Relaxed structures: P312 SrGeTeO6(0001) on P-3m1 CaMg2N2(0001)

4 cells of SrGeTeO6(0001) on 9 of CaMg2N2(0001), with [2-1-10] along [11-20]; the film is strained by +4.3% and +4.3% in the plane and −3.7% along its normal. The learned potential PET-MAD placed the film on the substrate, for up to three pairs of terminations. DFT then relaxed up to 6 Å on each side of the interface, with the rest of the substrate held and the rest of the film rigid, and the same atoms of each slab alone.

The interface (27 Ca, 16 Ge, 54 Mg, 54 N, 96 O, 16 Sr and 16 Te atoms), relaxed in r2SCAN+rVV10:
279
Lattice="10.5694 0 0 -5.2847 9.1534 0 0 0 51.2" pbc="T T F"
Mg 1.762 1.019 6.83
Mg 5.285 1.019 6.83
Mg 8.808 1.019 6.83
Mg 0 4.07 6.83
Mg 3.523 4.07 6.83
Mg 7.047 4.07 6.83
Mg -1.761 7.121 6.83
Mg 1.762 7.121 6.83
Mg 5.285 7.121 6.83
N 0.001 2.035 7.421
N 3.524 2.035 7.421
N 7.047 2.035 7.421
N -1.761 5.086 7.421
N 1.762 5.086 7.421
N 5.285 5.086 7.421
N -3.522 8.137 7.421
N 0.001 8.137 7.421
N 3.524 8.137 7.421
Ca 0.007 0.004 9.023
Ca 3.53 0.004 9.023
Ca 7.053 0.004 9.023
Ca -1.755 3.055 9.023
Ca 1.768 3.055 9.023
Ca 5.291 3.055 9.023
Ca -3.517 6.106 9.023
Ca 0.007 6.106 9.023
Ca 3.53 6.106 9.023
N 1.763 1.017 10.649
N 5.286 1.017 10.649
N 8.809 1.017 10.649
N 0.001 4.068 10.649
N 3.524 4.068 10.649
N 7.047 4.068 10.649
N -1.761 7.119 10.649
N 1.763 7.119 10.649
N 5.286 7.119 10.649
Mg 0.001 2.034 11.194
Mg 3.524 2.034 11.194
Mg 7.047 2.034 11.194
Mg -1.761 5.085 11.194
Mg 1.762 5.085 11.194
Mg 5.285 5.085 11.194
Mg -3.522 8.136 11.194
Mg 0.001 8.136 11.194
Mg 3.524 8.136 11.194
Mg 1.762 1.017 12.883
Mg 5.285 1.017 12.883
Mg 8.808 1.017 12.883
Mg 0 4.068 12.883
Mg 3.523 4.068 12.883
Mg 7.046 4.068 12.883
Mg -1.762 7.119 12.883
Mg 1.762 7.119 12.883
Mg 5.285 7.119 12.883
N 0 2.034 13.441
N 3.523 2.034 13.441
N 7.046 2.034 13.441
N -1.762 5.085 13.441
N 1.762 5.085 13.441
N 5.285 5.085 13.441
N -3.523 8.136 13.441
N 0 8.136 13.441
N 3.523 8.136 13.441
Ca 0 0 15.058
Ca 3.523 0 15.058
Ca 7.046 0 15.058
Ca -1.762 3.051 15.058
Ca 1.762 3.051 15.058
Ca 5.285 3.051 15.058
Ca -3.523 6.102 15.058
Ca 0 6.102 15.058
Ca 3.523 6.102 15.058
N 1.762 1.017 16.674
N 5.285 1.017 16.674
N 8.808 1.017 16.674
N 0 4.068 16.674
N 3.523 4.068 16.674
N 7.046 4.068 16.674
N -1.762 7.119 16.674
N 1.762 7.119 16.674
N 5.285 7.119 16.674
Mg 0 2.034 17.233
Mg 3.523 2.034 17.233
Mg 7.046 2.034 17.233
Mg -1.762 5.085 17.233
Mg 1.762 5.085 17.233
Mg 5.285 5.085 17.233
Mg -3.523 8.136 17.233
Mg 0 8.136 17.233
Mg 3.523 8.136 17.233
Mg 1.746 1.02 18.927
Mg 5.295 1.021 18.913
Mg 8.817 1.02 18.939
Mg -0.001 4.073 18.956
Mg 3.518 4.083 18.961
Mg 7.054 4.076 18.957
Mg -1.762 7.102 18.963
Mg 1.763 7.107 18.955
Mg 5.285 7.112 18.961
N 0.001 2.029 19.448
N 3.524 2.028 19.419
N 7.05 2.027 19.438
N -1.758 5.082 19.474
N 1.762 5.091 19.483
N 5.288 5.09 19.485
N -3.525 8.138 19.467
N 0.008 8.141 19.455
N 3.525 8.131 19.496
Ca 3.538 0.053 21.025
Ca 7.059 0.034 21.095
Ca 1.751 3.021 21.131
Ca 5.286 3.021 21.092
Ca -0.007 0.018 21.163
Ca 8.815 3.033 21.163
Ca -3.506 6.078 21.23
Ca -0.003 6.08 21.213
Ca 3.524 6.104 21.245
N 1.78 1.046 22.54
N 5.245 1.069 22.471
N 8.786 1.016 22.557
N 0.007 4.01 22.62
N 3.517 4.012 22.566
N 7.065 4.023 22.606
N -1.726 7.141 22.591
N 1.71 7.089 22.861
N 5.366 7.098 22.944
Mg -3.306 8.314 23.289
Mg -0.041 8.309 23.286
Mg 3.508 2.01 23.427
Mg 7.041 1.979 23.447
Mg 5.256 4.791 23.396
Mg 1.796 4.92 23.4
Mg 0.002 1.962 23.488
Mg -1.739 4.966 23.488
Mg 3.439 8.288 23.526
O 6.593 0.193 24.939
O -0.414 0.932 25.288
Sr 5.74 7.07 25.387
O 1.659 2.532 25.508
O 6.806 2.709 25.465
O -0.641 4.459 25.51
O 4.885 4.45 25.496
O 2.042 4.962 25.451
O 3.52 7.844 25.495
O -3.26 8.838 25.525
O 7.431 5.35 25.586
O -1.146 7.236 25.611
O 4.227 1.08 25.667
Sr 1.231 7.121 25.706
Te 6.025 1.205 26.402
Te 0.963 1.072 26.513
Ge 0.937 3.945 26.52
Ge -1.745 8.727 26.649
Ge 6.433 4.079 26.665
Te -1.602 5.644 26.72
Te 3.652 5.274 26.788
Ge 3.488 8.692 27.027
O 7.797 0.994 27.358
O -0.052 8.897 27.516
O 0.261 2.563 27.595
O 0.149 5.451 27.61
O 5.203 8.868 27.604
O 2.456 0.71 27.733
O 5.646 2.621 27.659
O 2.602 3.973 27.696
O 8.03 4.264 27.721
O 5.498 5.265 27.753
O -2.304 7.142 27.759
O 2.695 7.469 27.969
Sr 3.599 2.421 29.338
Sr 8.847 2.495 29.293
Sr 0.884 7.118 29.43
Sr 6.238 7.086 29.374
O 4.596 0.669 30.8
O 9.88 0.669 30.8
O 1.466 2.515 30.797
O 6.751 2.515 30.797
O -0.654 4.302 30.797
O 4.631 4.302 30.797
O 1.953 5.245 30.8
O 7.238 5.245 30.8
O -1.177 7.092 30.797
O 4.108 7.092 30.797
O -3.296 8.878 30.797
O 1.989 8.878 30.797
Te 0.923 0.969 31.868
Te 6.208 0.969 31.868
Ge 0.922 4.02 31.867
Ge 6.207 4.02 31.867
Te -1.719 5.546 31.868
Te 3.566 5.546 31.868
Ge -1.72 8.596 31.867
Ge 3.565 8.596 31.867
O 2.579 0.79 32.903
O 7.864 0.79 32.903
O 0.252 2.493 32.904
O 5.537 2.493 32.904
O 2.581 4.202 32.904
O 7.865 4.202 32.904
O -0.063 5.366 32.903
O 5.221 5.366 32.903
O -2.391 7.07 32.904
O 2.894 7.07 32.904
O -0.062 8.779 32.904
O 5.223 8.779 32.904
Sr 3.566 2.496 34.51
Sr 8.851 2.496 34.51
Sr 0.924 7.073 34.51
Sr 6.209 7.073 34.51
O 4.596 0.669 35.997
O 9.88 0.669 35.997
O 1.466 2.515 35.994
O 6.751 2.515 35.994
O -0.654 4.302 35.995
O 4.631 4.302 35.995
O 1.953 5.245 35.997
O 7.238 5.245 35.997
O -1.177 7.092 35.994
O 4.108 7.092 35.994
O -3.296 8.878 35.995
O 1.989 8.878 35.995
Te 0.923 0.969 37.065
Te 6.208 0.969 37.065
Ge 0.922 4.02 37.064
Ge 6.207 4.02 37.064
Te -1.719 5.546 37.065
Te 3.566 5.546 37.065
Ge -1.72 8.596 37.064
Ge 3.565 8.596 37.064
O 2.579 0.79 38.1
O 7.864 0.79 38.1
O 0.252 2.493 38.101
O 5.537 2.493 38.101
O 2.581 4.202 38.102
O 7.865 4.202 38.102
O -0.063 5.366 38.1
O 5.221 5.366 38.1
O -2.391 7.07 38.101
O 2.894 7.07 38.101
O -0.062 8.779 38.102
O 5.223 8.779 38.102
Sr 3.559 2.5 39.692
Sr 8.844 2.5 39.692
Sr 0.931 7.066 39.704
Sr 6.216 7.066 39.704
O 4.56 0.735 41.233
O 9.844 0.735 41.233
O -0.711 4.245 41.248
O 4.573 4.245 41.248
O -1.067 7.088 41.244
O 4.218 7.088 41.244
O -3.318 8.814 41.245
O 1.967 8.814 41.245
O 1.515 2.509 41.26
O 6.8 2.509 41.26
O 1.926 5.312 41.264
O 7.211 5.312 41.264
Te 0.918 0.931 42.286
Te 6.203 0.931 42.286
Ge 0.904 4.059 42.304
Ge 6.189 4.059 42.304
Te -1.713 5.584 42.346
Te 3.572 5.584 42.346
Ge -1.698 8.558 42.345
Ge 3.587 8.558 42.345
O 2.558 0.721 43.362
O 7.843 0.721 43.362
O 0.446 2.496 43.435
O 5.731 2.496 43.435
O 2.494 4.266 43.378
O 7.779 4.266 43.378
O -2.308 7.103 43.369
O 2.976 7.103 43.369
O -0.164 8.946 43.425
O 5.121 8.946 43.425
O -0.161 5.141 43.451
O 5.124 5.141 43.451
Sr 3.615 2.517 44.394
Sr 8.9 2.517 44.394

The strained slab of P312 SrGeTeO6(0001) alone (16 Ge, 96 O, 16 Sr and 16 Te atoms), relaxed in r2SCAN+rVV10:
144
Lattice="10.5694 0 0 -5.2847 9.1534 0 0 0 33.6" pbc="T T F"
Sr 0.888 7.082 6.9
Sr 6.173 7.082 6.901
O 4.665 0.567 7.851
O 9.95 0.568 7.851
O 1.511 2.512 7.925
O 6.801 2.513 7.929
O -0.62 4.372 7.873
O 4.665 4.374 7.875
O 1.959 5.285 7.93
O 7.243 5.282 7.929
O -1.231 7.065 7.861
O 4.053 7.066 7.86
O -3.282 8.849 7.918
O 2.002 8.848 7.918
Ge 0.917 3.978 8.95
Te 0.929 1.001 8.953
Te 6.213 1.001 8.952
Ge 6.201 3.978 8.951
Te -1.701 5.505 9.003
Te 3.585 5.507 9.004
Ge -1.692 8.631 8.992
Ge 3.592 8.632 8.992
O 2.569 0.729 10.028
O 7.853 0.731 10.028
O 0.282 2.5 10.044
O 5.568 2.5 10.044
O 2.541 4.239 10.044
O 7.825 4.238 10.043
O -2.301 7.076 10.026
O 2.982 7.077 10.024
O -0.071 8.818 10.041
O 5.213 8.818 10.041
O -0.064 5.319 10.053
O 5.221 5.317 10.056
Sr 3.566 2.485 11.595
Sr 8.851 2.485 11.595
Sr 0.946 7.075 11.608
Sr 6.23 7.076 11.608
O 4.608 0.667 13.098
O 9.893 0.667 13.098
O 1.478 2.514 13.095
O 6.763 2.514 13.095
O -0.641 4.3 13.096
O 4.644 4.3 13.096
O 1.965 5.244 13.098
O 7.25 5.244 13.098
O -1.164 7.091 13.095
O 4.12 7.091 13.095
O -3.284 8.877 13.096
O 2.001 8.877 13.096
Te 0.935 0.968 14.167
Te 6.22 0.968 14.167
Ge 0.935 4.018 14.166
Ge 6.219 4.018 14.166
Te -1.707 5.545 14.167
Te 3.578 5.545 14.167
Ge -1.708 8.595 14.166
Ge 3.577 8.595 14.166
O 2.591 0.788 15.201
O 7.876 0.788 15.201
O 0.264 2.492 15.203
O 5.549 2.492 15.203
O 2.593 4.201 15.203
O 7.878 4.201 15.203
O -0.051 5.365 15.201
O 5.234 5.365 15.201
O -2.378 7.069 15.203
O 2.906 7.069 15.203
O -0.05 8.777 15.203
O 5.235 8.777 15.203
Sr 3.579 2.495 16.808
Sr 8.863 2.495 16.808
Sr 0.936 7.071 16.808
Sr 6.221 7.071 16.808
O 4.608 0.667 18.296
O 9.893 0.667 18.296
O 1.478 2.514 18.293
O 6.763 2.514 18.293
O -0.641 4.3 18.293
O 4.644 4.3 18.293
O 1.965 5.244 18.296
O 7.25 5.244 18.296
O -1.164 7.091 18.293
O 4.12 7.091 18.293
O -3.284 8.877 18.293
O 2.001 8.877 18.293
Te 0.935 0.968 19.364
Te 6.22 0.968 19.364
Ge 0.935 4.018 19.363
Ge 6.219 4.018 19.363
Te -1.707 5.545 19.364
Te 3.578 5.545 19.364
Ge -1.708 8.595 19.363
Ge 3.577 8.595 19.363
O 2.591 0.788 20.399
O 7.876 0.788 20.399
O 0.264 2.492 20.4
O 5.549 2.492 20.4
O 2.593 4.201 20.401
O 7.878 4.201 20.401
O -0.051 5.365 20.399
O 5.234 5.365 20.399
O -2.378 7.069 20.4
O 2.906 7.069 20.4
O -0.05 8.777 20.401
O 5.235 8.777 20.401
Sr 3.571 2.498 21.991
Sr 8.856 2.498 21.991
Sr 0.943 7.064 22.003
Sr 6.228 7.064 22.003
O 4.572 0.733 23.532
O 9.857 0.733 23.532
O -0.699 4.244 23.547
O 4.586 4.244 23.547
O -1.055 7.086 23.543
O 4.23 7.086 23.543
O -3.305 8.813 23.544
O 1.979 8.813 23.544
O 1.527 2.508 23.559
O 6.812 2.508 23.559
O 1.938 5.31 23.563
O 7.223 5.31 23.563
Te 0.93 0.93 24.585
Te 6.215 0.93 24.585
Ge 0.916 4.058 24.603
Ge 6.201 4.058 24.603
Te -1.7 5.582 24.645
Te 3.584 5.582 24.645
Ge -1.685 8.556 24.644
Ge 3.599 8.556 24.644
O 2.571 0.719 25.661
O 7.856 0.719 25.661
O 0.459 2.495 25.734
O 5.744 2.495 25.734
O 2.506 4.265 25.677
O 7.791 4.265 25.677
O -2.296 7.102 25.668
O 2.989 7.102 25.668
O -0.151 8.944 25.724
O 5.133 8.944 25.724
O -0.149 5.139 25.75
O 5.136 5.139 25.75
Sr 3.628 2.515 26.692
Sr 8.912 2.515 26.692
